Relaxed structures: R-3m NaHoS2(10-14) on Pa-3 PtP2(110)

3 cells of NaHoS2(10-14) on 2 of PtP2(110), with [20-2-1] along [1-10]; the film is strained by +1.4% and −3.1% in the plane and +0.5% along its normal. The learned potential PET-MAD placed the film on the substrate, for up to three pairs of terminations. DFT then relaxed up to 6 Å on each side of the interface, with the rest of the substrate held and the rest of the film rigid, and the same atoms of each slab alone.

The interface (21 Ho, 21 Na, 88 P, 44 Pt and 42 S atoms), relaxed in r2SCAN+rVV10:
216
Lattice="0 8.0792 0 -11.4257 0 0 0 0 56" pbc="T T F"
P -7.868 0.915 7.565
P -2.155 0.915 7.565
P -9.217 4.768 8.277
P -3.504 4.768 8.277
Pt -5.82 0.213 8.533
Pt -0.107 0.213 8.533
P -7.837 3.023 8.508
P -2.124 3.023 8.508
Pt -11.379 3.969 8.565
Pt -5.666 3.969 8.565
P -9.229 0.078 9.168
P -3.516 0.078 9.168
P -6.346 6.109 9.342
P -0.633 6.109 9.342
Pt -8.551 6.041 10.296
Pt -2.838 6.041 10.296
P -10.765 2.872 10.446
P -5.052 2.872 10.446
P -6.367 1.165 10.517
P -0.654 1.165 10.517
Pt -8.584 2.008 10.543
Pt -2.871 2.008 10.543
P -10.809 6.07 11.186
P -5.096 6.07 11.186
P -7.946 4.07 11.534
P -2.233 4.07 11.534
Pt -5.715 4.056 12.409
Pt -0.002 4.056 12.409
P -7.949 7.157 12.393
P -2.236 7.157 12.393
Pt -5.714 8.055 12.435
Pt -0.001 8.055 12.435
P -9.209 0.841 12.469
P -3.496 0.841 12.469
P -9.197 4.04 13.311
P -3.484 4.04 13.311
P -6.341 2.02 13.555
P -0.628 2.02 13.555
Pt -8.569 2.02 14.443
Pt -2.856 2.02 14.443
P -6.341 5.171 14.443
P -0.628 5.171 14.443
Pt -8.569 6.059 14.443
Pt -2.856 6.059 14.443
P -10.798 6.947 14.443
P -5.085 6.947 14.443
P -10.798 2.02 15.331
P -5.085 2.02 15.331
P -7.941 0 15.575
P -2.228 0 15.575
Pt -5.713 0 16.463
Pt 0 0 16.463
P -7.941 3.152 16.463
P -2.228 3.152 16.463
Pt -5.713 4.04 16.463
Pt 0 4.04 16.463
P -9.197 4.928 16.463
P -3.484 4.928 16.463
P -9.197 0 17.351
P -3.484 0 17.351
P -6.341 6.059 17.595
P -0.628 6.059 17.595
P -6.341 1.132 18.483
P -0.628 1.132 18.483
Pt -8.569 2.02 18.483
Pt -2.856 2.02 18.483
P -10.798 2.908 18.483
P -5.085 2.908 18.483
Pt -8.569 6.059 18.483
Pt -2.856 6.059 18.483
P -10.798 6.059 19.37
P -5.085 6.059 19.37
P -7.941 4.04 19.614
P -2.228 4.04 19.614
Pt -5.713 0 20.502
Pt 0 0 20.502
P -9.197 0.888 20.502
P -3.484 0.888 20.502
Pt -5.713 4.04 20.502
Pt 0 4.04 20.502
P -7.941 7.191 20.502
P -2.228 7.191 20.502
P -9.197 4.04 21.39
P -3.484 4.04 21.39
P -6.341 2.02 21.634
P -0.628 2.02 21.634
Pt -8.569 2.02 22.522
Pt -2.856 2.02 22.522
P -6.341 5.171 22.522
P -0.628 5.171 22.522
Pt -8.569 6.059 22.522
Pt -2.856 6.059 22.522
P -10.798 6.947 22.522
P -5.085 6.947 22.522
P -10.798 2.02 23.41
P -5.085 2.02 23.41
P -7.941 0 23.654
P -2.228 0 23.654
P -7.928 3.185 24.479
P -2.239 3.159 24.546
Pt -0.016 4.045 24.544
Pt -5.706 4.071 24.549
P -9.204 4.939 24.544
Pt -5.706 0.001 24.563
P -3.477 4.944 24.57
Pt -0.007 8.056 24.556
P -9.209 8.038 25.395
P -3.486 8.076 25.446
P -0.615 6.04 25.748
P -6.334 6.068 25.752
Pt -8.582 2.001 26.384
P -10.825 2.871 26.507
P -0.684 1.127 26.584
P -6.383 1.192 26.572
Pt -2.889 2.025 26.562
P -5.114 2.94 26.566
Pt -8.598 6.06 26.596
Pt -2.836 6.058 26.619
P -10.758 6.016 27.58
P -5.043 6.039 27.578
P -7.935 3.937 27.679
P -2.172 4.009 27.829
P -9.262 0.955 28.352
Pt -11.418 0.059 28.509
Pt -5.722 8.023 28.47
P -3.545 0.892 28.572
Pt -11.286 3.834 28.559
Pt -5.758 4.024 28.568
P -2.208 7.228 28.633
P -7.96 7.256 28.613
P -9.184 3.043 29.26
P -3.662 3.535 29.391
S -6.794 4.51 30.886
Ho -5.037 6.495 30.982
S -10.998 4.511 31.079
Ho -8.864 6.282 31.147
Ho -1.325 6.472 31.197
S -10.779 0.167 31.285
Na -1.261 2.274 31.272
S -3.21 4.443 31.294
S -6.986 0.204 31.484
Na -5.172 2.241 31.477
S -3.184 0.278 31.585
Na -8.754 2.297 31.709
S -8.917 6.265 33.907
S -5.092 6.281 33.928
S -1.295 6.296 33.983
Ho -10.827 0.113 34.137
Ho -6.977 0.066 34.149
Na -10.858 4.182 34.117
Ho -3.211 0.099 34.184
S -1.275 2.04 34.247
Na -6.952 4.208 34.162
Na -3.21 4.168 34.202
S -8.915 2.03 34.294
S -5.122 2.05 34.28
S -10.815 0.152 36.894
S -7.006 0.152 36.894
S -3.198 0.152 36.894
Ho -8.911 2.071 36.974
Ho -5.102 2.071 36.974
Ho -1.294 2.071 36.974
Na -8.911 6.111 36.973
Na -5.102 6.111 36.973
Na -1.294 6.111 36.973
S -10.815 3.989 37.054
S -7.007 3.989 37.054
S -3.198 3.989 37.054
S -8.911 2.119 39.706
S -5.102 2.119 39.706
S -1.294 2.119 39.706
Ho -10.815 4.038 39.786
Ho -7.007 4.038 39.786
Ho -3.198 4.038 39.786
Na -10.815 8.077 39.785
Na -7.007 8.077 39.785
Na -3.198 8.077 39.785
S -8.911 5.956 39.866
S -5.102 5.956 39.866
S -1.294 5.956 39.866
S -10.815 4.086 42.518
S -7.006 4.086 42.518
S -3.198 4.086 42.518
Na -8.911 1.965 42.597
Na -5.102 1.965 42.597
Na -1.294 1.965 42.597
Ho -8.911 6.004 42.598
Ho -5.102 6.004 42.598
Ho -1.294 6.004 42.598
S -10.815 7.923 42.678
S -7.007 7.923 42.678
S -3.198 7.923 42.678
S -8.91 1.836 45.444
S -5.102 1.836 45.444
S -1.293 1.836 45.444
S -8.912 6.048 45.352
S -5.103 6.048 45.352
S -1.295 6.048 45.352
Ho -10.815 7.96 45.446
Ho -7.007 7.96 45.446
Ho -3.198 7.96 45.446
Na -10.816 3.958 45.454
Na -7.008 3.958 45.454
Na -3.199 3.958 45.454
Ho -8.91 1.985 48.096
Ho -5.101 1.985 48.096
Ho -1.293 1.985 48.096
S -10.814 0.025 48.184
S -7.005 0.025 48.184
S -3.197 0.025 48.184
Na -8.908 5.899 48.262
Na -5.099 5.899 48.262
Na -1.291 5.899 48.262
S -10.812 3.799 48.395
S -7.004 3.799 48.395
S -3.195 3.799 48.395

The strained slab of R-3m NaHoS2(10-14) alone (21 Ho, 21 Na and 42 S atoms), relaxed in r2SCAN+rVV10:
84
Lattice="0 8.0792 0 -11.4257 0 0 0 0 30.24" pbc="T T F"
S -10.847 4.382 6.541
S -7.038 4.381 6.542
S -3.229 4.381 6.541
Na -8.941 2.263 6.648
Na -5.133 2.263 6.648
Na -1.325 2.263 6.648
S -10.847 0.039 6.746
S -7.038 0.039 6.746
S -3.229 0.039 6.746
Ho -8.942 6.176 6.85
Ho -5.134 6.176 6.85
Ho -1.325 6.176 6.849
Ho -10.847 0.189 9.474
Ho -7.038 0.189 9.474
Ho -3.23 0.189 9.474
Na -10.847 4.184 9.457
Na -7.038 4.184 9.461
Na -3.23 4.184 9.458
S -8.943 6.324 9.47
S -5.134 6.324 9.47
S -1.325 6.324 9.469
S -8.943 2.083 9.568
S -5.134 2.083 9.568
S -1.325 2.083 9.568
S -10.847 0.217 12.226
S -7.038 0.217 12.226
S -3.23 0.217 12.226
Ho -8.943 2.136 12.306
Ho -5.134 2.136 12.306
Ho -1.326 2.136 12.306
Na -8.943 6.176 12.306
Na -5.134 6.176 12.306
Na -1.326 6.176 12.306
S -10.847 4.055 12.386
S -7.038 4.055 12.386
S -3.23 4.055 12.386
S -8.943 2.184 15.038
S -5.134 2.184 15.038
S -1.325 2.184 15.038
Na -10.847 0.063 15.118
Na -7.038 0.063 15.118
Na -3.23 0.063 15.118
Ho -10.847 4.103 15.118
Ho -7.038 4.103 15.118
Ho -3.23 4.103 15.118
S -8.943 6.021 15.198
S -5.134 6.021 15.198
S -1.325 6.021 15.198
Na -8.943 2.03 17.93
Na -5.134 2.03 17.93
Na -1.326 2.03 17.93
S -10.847 4.151 17.85
S -7.038 4.151 17.85
S -3.23 4.151 17.85
Ho -8.943 6.07 17.93
Ho -5.134 6.07 17.93
Ho -1.326 6.07 17.93
S -10.847 7.988 18.01
S -7.038 7.988 18.01
S -3.23 7.988 18.01
S -8.944 6.114 20.685
S -5.135 6.114 20.685
S -1.326 6.114 20.685
S -8.942 1.901 20.777
S -5.134 1.901 20.777
S -1.325 1.901 20.777
Na -10.848 4.023 20.787
Na -7.039 4.023 20.787
Na -3.231 4.023 20.787
Ho -10.847 8.025 20.778
Ho -7.039 8.025 20.778
Ho -3.23 8.025 20.778
Ho -8.941 2.05 23.428
Ho -5.133 2.05 23.428
Ho -1.324 2.05 23.428
S -10.846 0.09 23.516
S -7.037 0.09 23.516
S -3.229 0.09 23.516
Na -8.94 5.964 23.595
Na -5.131 5.964 23.595
Na -1.323 5.964 23.595
S -10.844 3.864 23.727
S -7.036 3.864 23.727
S -3.227 3.864 23.727
